Relaxed crystal structures

Gd3Pd7P4 (C2/m), relaxed in r2SCAN:
{"group": "C2/m", "cell": {"a": 15.903, "b": 4.007, "c": 9.42, "beta": 128.17}, "sites": [["Gd", "2a", 0, 0, 0], ["Gd", "4i", 0.3194, 0, 0.3156], ["Pd", "2c", 0, 0, 0.5], ["Pd", "4i", 0.1669, 0, 0.9145], ["Pd", "4i", 0.3047, 0, 0.6388], ["Pd", "4i", 0.4906, 0, 0.2646], ["P", "4i", 0.1055, 0, 0.3918], ["P", "4i", 0.341, 0, 0.9361]]}

GdPd4 (I4/m), relaxed in r2SCAN:
{"group": "I4/m", "cell": {"a": 6.412, "c": 4.159}, "sites": [["Gd", "2a", 0, 0, 0], ["Pd", "8h", 0.1941, 0.4101, 0]]}

GdPdAs (Pnma), relaxed in r2SCAN:
{"group": "Pnma", "cell": {"a": 7.13, "b": 4.175, "c": 7.92}, "sites": [["Gd", "4c", 0.0267, 0.25, 0.694], ["Pd", "4c", 0.1489, 0.25, 0.0636], ["As", "4c", 0.253, 0.25, 0.3827]]}

Gd2Pd3Pt3 (Im-3m), relaxed in r2SCAN:
{"group": "Im-3m", "cell": {"a": 8.237}, "sites": [["Gd", "8c", 0.25, 0.25, 0.25], ["Pd", "12d", 0.25, 0, 0.5], ["Pt", "12e", 0.2501, 0, 0]]}

Gd2Pd5Pt (P4/mmm), relaxed in r2SCAN:
{"group": "P4/mmm", "cell": {"a": 4.118, "c": 8.224}, "sites": [["Gd", "1a", 0, 0, 0], ["Gd", "1b", 0, 0, 0.5], ["Pt", "1c", 0.5, 0.5, 0], ["Pd", "1d", 0.5, 0.5, 0.5], ["Pd", "4i", 0, 0.5, 0.2508]]}

GdPd2Au (P4/mmm), relaxed in r2SCAN:
{"group": "P4/mmm", "cell": {"a": 4.234, "c": 4.045}, "sites": [["Gd", "1a", 0, 0, 0], ["Au", "1c", 0.5, 0.5, 0], ["Pd", "2e", 0, 0.5, 0.5]]}
